Relaxed crystal structures

Lu2Co2Zn (Cmmm), relaxed in r2SCAN:
{"group": "Cmmm", "cell": {"a": 3.731, "b": 13.042, "c": 3.742}, "sites": [["Lu", "4i", 0, 0.1314, 0], ["Co", "4j", 0, 0.2948, 0.5], ["Zn", "2c", 0.5, 0, 0.5]]}

Mn4Co3 (R-3), relaxed in r2SCAN:
{"group": "R-3", "cell": {"a": 10.756, "c": 4.986}, "sites": [["Mn", "3a", 0, 0, 0], ["Mn", "3b", 0, 0, 0.5], ["Mn", "18f", 0.0493, 0.2446, 0.1713], ["Co", "18f", 0.0484, 0.2365, 0.6704]]}

Mn4Co3 (I4/mmm), relaxed in r2SCAN:
{"group": "I4/mmm", "cell": {"a": 2.9, "c": 19.817}, "sites": [["Co", "2a", 0, 0, 0], ["Co", "4e", 0, 0, 0.1415], ["Mn", "4e", 0, 0, 0.4297], ["Mn", "4e", 0, 0, 0.2885]]}

FeCo5Ga2 (P4/mmm), relaxed in r2SCAN:
{"group": "P4/mmm", "cell": {"a": 4.019, "c": 5.698}, "sites": [["Fe", "1a", 0, 0, 0], ["Ga", "1c", 0.5, 0.5, 0], ["Ga", "1b", 0, 0, 0.5], ["Co", "1d", 0.5, 0.5, 0.5], ["Co", "4i", 0, 0.5, 0.2531]]}

Fe3Co5 (P4/mmm), relaxed in r2SCAN:
{"group": "P4/mmm", "cell": {"a": 3.991, "c": 5.674}, "sites": [["Fe", "1a", 0, 0, 0], ["Fe", "1c", 0.5, 0.5, 0], ["Fe", "1b", 0, 0, 0.5], ["Co", "1d", 0.5, 0.5, 0.5], ["Co", "4i", 0, 0.5, 0.2506]]}

Sc5ZrCo4 (P4/mmm), relaxed in r2SCAN:
{"group": "P4/mmm", "cell": {"a": 3.156, "c": 17.268}, "sites": [["Sc", "1a", 0, 0, 0], ["Sc", "2g", 0, 0, 0.1814], ["Sc", "2g", 0, 0, 0.3615], ["Zr", "1d", 0.5, 0.5, 0.5], ["Co", "2h", 0.5, 0.5, 0.0917], ["Co", "2h", 0.5, 0.5, 0.2752]]}

Sc5ZrCo4 (P4/mmm), relaxed in r2SCAN:
{"group": "P4/mmm", "cell": {"a": 3.184, "c": 17.68}, "sites": [["Zr", "1a", 0, 0, 0], ["Co", "2h", 0.5, 0.5, 0.0894], ["Sc", "2g", 0, 0, 0.1779], ["Sc", "2h", 0.5, 0.5, 0.3263], ["Co", "2g", 0, 0, 0.4086], ["Sc", "1d", 0.5, 0.5, 0.5]]}
